Relaxed structures from a DFT study of B on Ga's site next to O on As's site in GaAs (F-43m)

They can include metastable forms, forms that only their symmetry keeps from distorting, and reference structures, such as a clean host or a free molecule. Many lattices were held, and may come from another functional. Learned potentials proposed many of the starting structures, and made any amorphous part.

A supercell with the defect (107 As, 1 B, 107 Ga and 1 O atoms, charge +1), relaxed in r2SCAN:
216
Lattice="0 0 -17.0037 17.0042 0 0 0 -17.0043 0" pbc="T T T"
Ga 5.726 -16.993 -16.975
Ga 11.317 -16.99 -16.991
Ga 14.131 -14.133 -16.982
Ga 0.005 -11.321 -16.997
Ga 11.325 -11.312 -16.997
Ga 2.845 -8.486 -17
Ga 14.186 -8.494 -16.997
Ga 11.335 -5.666 -17
Ga 5.616 -5.594 -16.978
Ga 0.094 -5.628 -16.897
Ga 16.706 -16.739 -16.716
As 1.568 -4.072 -15.766
As 4.202 -1.496 -15.776
As 1.446 -15.562 -15.581
As 7.117 -15.574 -15.569
As 12.747 -15.585 -15.579
As 4.255 -12.749 -15.584
As 9.92 -12.743 -15.583
As 15.587 -12.743 -15.586
As 1.42 -9.907 -15.586
As 7.077 -9.908 -15.586
As 12.757 -9.911 -15.586
As 4.229 -7.052 -15.579
As 9.918 -7.084 -15.588
As 15.598 -7.075 -15.584
As 12.757 -4.255 -15.583
As 7.103 -4.248 -15.59
As 9.919 -1.416 -15.583
As 15.573 -1.481 -15.543
Ga 5.668 -14.177 -14.17
Ga 11.328 -14.163 -14.158
Ga 2.836 -11.324 -14.173
Ga 8.493 -11.329 -14.169
Ga 14.165 -11.33 -14.16
Ga -0.001 -8.496 -14.159
Ga 5.655 -8.481 -14.178
Ga 11.332 -8.503 -14.168
Ga 8.506 -5.672 -14.166
Ga 14.178 -5.677 -14.161
Ga 2.75 -5.591 -14.247
Ga 0.094 -2.941 -14.21
Ga 5.617 -2.86 -14.244
Ga 11.335 -2.837 -14.172
Ga 2.835 -0.091 -14.244
Ga 8.507 -0.006 -14.155
Ga 14.151 -16.998 -14.146
Ga 16.992 -14.143 -14.145
As 4.234 -15.632 -12.81
As 7.079 -12.753 -12.752
As 4.25 -9.912 -12.755
As 9.916 -9.919 -12.752
As 1.42 -7.07 -12.768
As 7.082 -7.083 -12.755
As 12.749 -7.086 -12.752
As 4.229 -4.259 -12.786
As 15.598 -4.254 -12.763
As 9.918 -4.25 -12.754
As 1.415 -1.441 -12.777
As 7.037 -1.429 -12.803
As 9.919 -15.588 -12.742
As 15.59 -15.588 -12.749
As 12.754 -12.753 -12.747
As 1.425 -12.746 -12.749
As 15.588 -9.921 -12.748
As 12.749 -1.424 -12.745
Ga 2.839 -14.198 -11.361
Ga 5.655 -5.66 -11.357
Ga 2.845 -2.837 -11.352
Ga 8.47 -2.834 -11.368
Ga 0.018 -0.01 -11.35
Ga 5.659 -0.007 -11.357
Ga 11.338 -17.002 -11.327
Ga 8.496 -14.168 -11.332
Ga 14.173 -14.168 -11.327
Ga 0 -11.336 -11.325
Ga 5.663 -11.333 -11.336
Ga 11.333 -11.335 -11.333
Ga 2.829 -8.495 -11.343
Ga 8.497 -8.501 -11.337
Ga 14.167 -8.505 -11.333
Ga -0.001 -5.679 -11.342
Ga 11.332 -5.67 -11.336
Ga 14.186 -2.841 -11.344
As 1.42 -15.591 -9.925
As 7.072 -15.59 -9.928
As 12.762 -15.59 -9.911
As 4.244 -12.763 -9.929
As 9.918 -12.754 -9.918
As 15.594 -12.759 -9.909
As 1.425 -9.929 -9.909
As 7.082 -9.919 -9.919
As 12.753 -9.922 -9.916
As 4.25 -7.083 -9.927
As 9.916 -7.086 -9.919
As 15.588 -7.09 -9.917
As 1.42 -4.252 -9.931
As 7.077 -4.252 -9.93
As 12.757 -4.252 -9.927
As 4.251 -1.419 -9.926
As 9.901 -1.422 -9.941
As 15.597 -1.418 -9.928
Ga 0.014 -14.176 -8.492
Ga 5.662 -14.168 -8.503
Ga 11.34 -14.169 -8.502
Ga 2.835 -11.362 -8.476
Ga 8.5 -11.335 -8.503
Ga 14.172 -11.339 -8.5
Ga 0 -8.513 -8.502
Ga 5.663 -8.502 -8.505
Ga 11.333 -8.505 -8.503
Ga 2.836 -5.665 -8.514
Ga 8.493 -5.669 -8.509
Ga 14.165 -5.677 -8.508
Ga 0.005 -2.841 -8.517
Ga 5.669 -2.834 -8.511
Ga 11.325 -2.841 -8.526
Ga 2.843 0 -8.512
Ga 8.499 0 -8.516
Ga 14.192 -0.003 -8.501
As 4.25 -15.594 -7.079
As 9.915 -15.585 -7.094
As 15.61 -15.597 -7.066
As 7.08 -12.75 -7.088
As 12.758 -12.756 -7.082
As 4.245 -9.91 -7.075
As 9.918 -9.92 -7.084
As 15.594 -9.929 -7.08
As 1.425 -7.089 -7.092
As 7.078 -7.086 -7.085
As 12.754 -7.09 -7.085
As 4.255 -4.254 -7.089
As 9.92 -4.255 -7.095
As 15.587 -4.252 -7.095
As 1.419 -1.417 -7.097
As 7.09 -1.42 -7.094
As 12.742 -1.412 -7.106
As 1.435 -12.805 -7.034
Ga 5.691 -16.994 -5.683
Ga 11.332 -17.001 -5.68
Ga 8.503 -14.163 -5.676
Ga 14.184 -14.17 -5.669
Ga 0.014 -11.346 -5.662
Ga 5.662 -11.335 -5.67
Ga 11.34 -11.336 -5.669
Ga 8.496 -8.506 -5.67
Ga 14.173 -8.511 -5.67
Ga 5.668 -5.668 -5.662
Ga 11.328 -5.68 -5.675
Ga 16.992 -5.693 -5.694
Ga 14.131 -2.856 -5.705
Ga 2.851 -2.811 -5.699
Ga 8.511 -2.833 -5.681
Ga 0.046 -0.002 -5.653
Ga 2.84 -14.253 -5.586
Ga 2.839 -8.477 -5.641
As 7.095 -15.583 -4.255
As 12.748 -15.579 -4.26
As 9.915 -12.744 -4.253
As 9.919 -7.095 -4.25
As 1.447 -4.257 -4.276
As 7.117 -4.269 -4.264
As 12.747 -4.259 -4.254
As 4.314 -1.458 -4.274
As 9.923 -1.414 -4.263
As 15.544 -1.387 -4.275
As 4.25 -12.759 -4.245
As 15.61 -12.773 -4.241
As 1.42 -9.913 -4.247
As 7.072 -9.91 -4.248
As 12.762 -9.927 -4.249
As 15.59 -7.089 -4.25
As 4.234 -7.029 -4.206
As 1.467 -15.744 -4.094
Ga 16.706 -3.121 -3.099
Ga 8.52 -16.996 -2.842
Ga 0.045 -14.185 -2.832
Ga 5.691 -14.155 -2.844
Ga 11.332 -14.158 -2.837
Ga 2.843 -11.326 -2.835
Ga 8.499 -11.322 -2.834
Ga 14.192 -11.337 -2.831
Ga 0.018 -8.488 -2.824
Ga 5.659 -8.481 -2.827
Ga 11.338 -8.511 -2.837
Ga 8.506 -5.683 -2.828
Ga 14.151 -5.692 -2.841
Ga 5.726 -2.863 -2.845
Ga 11.318 -2.846 -2.848
Ga 14.107 -0.012 -2.823
Ga 2.835 -5.595 -2.743
Ga 3.037 -0.156 -2.678
As 4.314 -15.564 -1.375
As 9.923 -15.575 -1.42
As 15.543 -15.563 -1.448
As 1.419 -12.741 -1.417
As 7.091 -12.744 -1.414
As 12.742 -12.732 -1.423
As 4.251 -9.912 -1.415
As 9.901 -9.897 -1.412
As 15.597 -9.91 -1.416
As 1.415 -7.061 -1.393
As 12.749 -7.093 -1.41
As 7.037 -7.035 -1.405
As 9.919 -4.255 -1.418
As 15.574 -4.295 -1.353
As 7.109 -1.403 -1.431
As 12.711 -1.418 -1.416
As 4.202 -4.062 -1.339
O 2.557 -1.518 -1.315
B 3.267 -2.301 -0.533
Ga 8.512 -14.157 -0.001
Ga 2.851 -14.139 -0.023
Ga 5.669 -11.327 0
Ga 8.47 -8.47 0
Ga 8.509 -2.826 -0.009
Ga 14.129 -2.819 -0.015
